Relaxed structures: F-43m AlSb(110) on Pnma GdGaO3(001)

3 cells of AlSb(110) on 2 of GdGaO3(001), with [1-1-2] along [010]; the film is strained by +3.5% and +0.4% in the plane and −1.0% along its normal. The learned potential PET-MAD placed the film on the substrate, for up to three pairs of terminations. DFT then relaxed up to 6 Å on each side of the interface, with the rest of the substrate held and the rest of the film rigid, and the same atoms of each slab alone.

The interface (33 Al, 28 Ga, 28 Gd, 84 O and 33 Sb atoms), relaxed in r2SCAN+rVV10:
206
Lattice="0 7.5784 0 -11.0569 0 0 0 0 56" pbc="T T F"
O -9.226 0.176 7.497
O -3.697 0.176 7.497
O -9.224 3.613 7.493
O -3.696 3.613 7.493
O -10.937 5.685 7.911
O -5.408 5.685 7.911
Gd -8.132 1.897 8.267
Gd -2.604 1.897 8.267
Gd -8.627 5.685 8.301
Gd -3.099 5.685 8.301
Ga -10.892 3.82 8.397
Ga -5.363 3.82 8.397
Ga -10.892 7.55 8.4
Ga -5.364 7.55 8.4
O -5.84 1.896 8.581
O -0.311 1.896 8.581
O -7.155 4.176 9.347
O -1.626 4.176 9.347
O -7.153 7.19 9.348
O -1.625 7.19 9.348
O -9.982 4.144 10.057
O -4.454 4.144 10.057
O -9.979 7.218 10.056
O -4.451 7.218 10.056
O -8.519 1.894 10.41
O -2.99 1.894 10.41
Gd -5.903 5.683 10.835
Gd -0.374 5.683 10.835
Ga -8.279 3.797 10.956
Ga -2.75 3.797 10.956
Ga -8.278 7.571 10.956
Ga -2.749 7.571 10.956
Gd -10.713 1.895 11.066
Gd -5.185 1.895 11.066
O -8.082 5.684 11.517
O -2.554 5.684 11.517
O -6.648 0.439 12.012
O -1.12 0.439 12.012
O -6.649 3.35 12.012
O -1.121 3.35 12.012
O -9.398 0.392 12.547
O -3.869 0.392 12.547
O -9.398 3.397 12.547
O -3.869 3.397 12.547
O -10.891 5.684 13.067
O -5.362 5.684 13.067
Gd -7.945 1.895 13.506
Gd -2.416 1.895 13.506
Ga -5.529 0 13.595
Ga 0 0 13.595
Ga -5.529 3.789 13.595
Ga 0 3.789 13.595
Gd -8.641 5.684 13.683
Gd -3.112 5.684 13.683
O -5.694 1.895 14.122
O -0.166 1.895 14.122
O -7.188 4.181 14.642
O -1.659 4.181 14.642
O -7.188 7.186 14.642
O -1.659 7.186 14.642
O -9.952 4.181 15.19
O -4.423 4.181 15.19
O -9.952 7.186 15.19
O -4.423 7.186 15.19
O -8.459 1.895 15.71
O -2.93 1.895 15.71
Gd -5.876 5.684 16.149
Gd -0.348 5.684 16.149
Ga -8.293 0 16.237
Ga -2.764 0 16.237
Ga -8.293 3.789 16.237
Ga -2.764 3.789 16.237
Gd -10.709 1.895 16.326
Gd -5.181 1.895 16.326
O -8.127 5.684 16.765
O -2.598 5.684 16.765
O -6.634 0.392 17.285
O -1.105 0.392 17.285
O -6.634 3.397 17.285
O -1.105 3.397 17.285
O -9.398 0.392 17.833
O -3.869 0.392 17.833
O -9.398 3.397 17.833
O -3.869 3.397 17.833
O -10.891 5.684 18.353
O -5.362 5.684 18.353
Gd -7.945 1.895 18.792
Gd -2.416 1.895 18.792
Ga -5.529 0 18.88
Ga 0 0 18.88
Ga -5.529 3.789 18.88
Ga 0 3.789 18.88
Gd -8.641 5.684 18.968
Gd -3.112 5.684 18.968
O -5.694 1.895 19.407
O -0.166 1.895 19.407
O -1.674 4.18 19.896
O -7.189 7.179 19.881
O -1.668 7.194 19.936
O -7.16 4.169 19.957
O -9.944 4.186 20.453
O -4.413 4.17 20.508
O -9.95 7.195 20.475
O -4.399 7.178 20.471
O -8.452 1.892 20.964
O -2.988 1.905 21.039
Gd -5.88 5.706 21.438
Gd -0.342 5.674 21.393
Ga -8.273 0.041 21.498
Ga -2.813 0.018 21.543
Ga -8.292 3.749 21.544
Ga -2.741 3.782 21.488
Gd -10.7 1.882 21.641
Gd -5.223 1.972 21.611
O -8.133 5.691 21.995
O -2.619 5.682 22.042
O -6.561 0.331 22.353
O -1.171 0.355 22.542
O -1.105 3.421 22.458
O -6.628 3.53 22.628
O -9.399 3.331 23.05
O -9.406 0.327 23.114
O -3.993 0.485 23.249
O -3.953 3.448 23.289
O -10.81 5.703 23.63
O -5.337 5.755 23.765
Ga -5.793 0.085 24.047
Gd -2.349 1.989 24.104
Ga -0.145 7.506 24.129
Ga -5.639 3.817 24.193
Ga -0.01 3.835 24.22
Gd -3.04 5.592 24.186
Gd -8.565 5.742 24.152
O -0.019 1.822 24.495
Gd -8.677 1.767 24.65
O -5.9 1.933 24.95
O -1.691 4.081 24.951
O -7.392 7.415 24.971
O -1.826 7.25 25.125
O -9.561 3.933 25.478
Al -5.603 2.049 26.741
Sb -6.54 4.513 26.793
Sb -10.09 7.148 26.889
Al -1.683 7.389 26.898
Sb -3.022 2.045 27.119
Al -9.293 4.584 27.075
Sb -2.787 5.853 28.831
Sb -6.533 0.732 28.877
Al -5.485 5.856 28.881
Al -9.194 0.788 29.047
Sb -10.265 3.239 29.088
Al -1.925 3.354 29.059
Al -5.562 2.025 31.046
Sb -6.482 4.565 31.035
Al -9.211 4.586 31.128
Sb -10.229 7.068 31.121
Al -1.901 7.095 31.057
Sb -2.849 2.029 31.152
Al -9.235 0.779 33.243
Sb -6.507 0.773 33.244
Sb -10.193 3.299 33.244
Al -1.864 3.305 33.243
Al -5.549 5.832 33.243
Sb -2.821 5.825 33.244
Al -5.549 2.042 35.401
Sb -2.821 2.036 35.402
Al -9.235 4.569 35.401
Sb -6.507 4.562 35.402
Sb -10.193 7.088 35.402
Al -1.864 7.095 35.401
Al -9.235 0.779 37.56
Sb -6.507 0.773 37.56
Sb -10.193 3.299 37.56
Al -1.864 3.305 37.56
Al -5.549 5.832 37.56
Sb -2.821 5.825 37.56
Al -5.549 2.042 39.718
Sb -2.821 2.036 39.718
Al -9.235 4.569 39.718
Sb -6.507 4.562 39.718
Sb -10.193 7.088 39.718
Al -1.864 7.095 39.718
Al -9.235 0.779 41.876
Sb -6.507 0.773 41.877
Sb -10.193 3.299 41.877
Al -1.864 3.305 41.876
Al -5.549 5.832 41.876
Sb -2.821 5.825 41.877
Al -5.539 2.052 44.022
Sb -2.803 2.052 44.05
Al -9.225 4.578 44.022
Sb -6.489 4.578 44.05
Sb -10.174 7.104 44.05
Al -1.854 7.104 44.022
Sb -6.522 0.748 46.168
Sb -10.207 3.274 46.168
Sb -2.836 5.8 46.168
Al -9.248 0.76 46.272
Al -1.876 3.286 46.272
Al -5.562 5.812 46.272
Al -5.297 2.438 47.785
Al -8.982 4.964 47.785
Al -1.611 7.49 47.785
Sb -2.746 2.189 48.555
Sb -6.432 4.715 48.555
Sb -10.117 7.241 48.555

The strained slab of F-43m AlSb(110) alone (33 Al and 33 Sb atoms), relaxed in r2SCAN+rVV10:
66
Lattice="0 7.5784 0 -11.0569 0 0 0 0 35.84" pbc="T T F"
Sb -2.749 2.197 6.927
Sb -6.433 4.724 6.928
Sb -10.119 7.246 6.928
Al -5.301 2.445 7.696
Al -8.985 4.97 7.697
Al -1.615 7.497 7.695
Al -9.252 0.764 9.211
Al -1.88 3.291 9.21
Al -5.566 5.818 9.212
Sb -6.526 0.755 9.314
Sb -10.21 3.279 9.315
Sb -2.839 5.807 9.312
Sb -2.81 2.055 11.431
Sb -6.496 4.581 11.43
Sb -10.181 7.107 11.43
Al -5.544 2.058 11.458
Al -9.229 4.583 11.458
Al -1.858 7.11 11.458
Al -9.241 0.782 13.601
Sb -6.513 0.775 13.601
Sb -10.198 3.301 13.601
Al -1.87 3.308 13.601
Al -5.555 5.834 13.601
Sb -2.827 5.827 13.601
Al -5.555 2.045 15.759
Sb -2.827 2.038 15.759
Al -9.241 4.571 15.759
Sb -6.513 4.564 15.759
Sb -10.198 7.09 15.759
Al -1.87 7.097 15.759
Al -9.241 0.782 17.917
Sb -6.513 0.775 17.917
Sb -10.198 3.301 17.917
Al -1.87 3.308 17.917
Al -5.555 5.834 17.917
Sb -2.827 5.827 17.917
Al -5.555 2.045 20.075
Sb -2.827 2.038 20.076
Al -9.241 4.571 20.075
Sb -6.513 4.564 20.076
Sb -10.198 7.09 20.076
Al -1.87 7.097 20.075
Al -9.241 0.782 22.233
Sb -6.513 0.775 22.234
Sb -10.198 3.301 22.234
Al -1.87 3.308 22.233
Al -5.555 5.834 22.233
Sb -2.827 5.827 22.234
Al -5.545 2.054 24.379
Sb -2.809 2.054 24.407
Al -9.231 4.581 24.379
Sb -6.495 4.58 24.407
Sb -10.18 7.106 24.407
Al -1.86 7.107 24.379
Sb -6.528 0.75 26.525
Sb -10.213 3.276 26.525
Sb -2.842 5.802 26.525
Al -9.253 0.762 26.629
Al -1.882 3.288 26.629
Al -5.568 5.815 26.629
Al -5.303 2.44 28.142
Al -8.988 4.966 28.142
Al -1.617 7.492 28.142
Sb -2.752 2.192 28.913
Sb -6.438 4.718 28.913
Sb -10.123 7.244 28.913
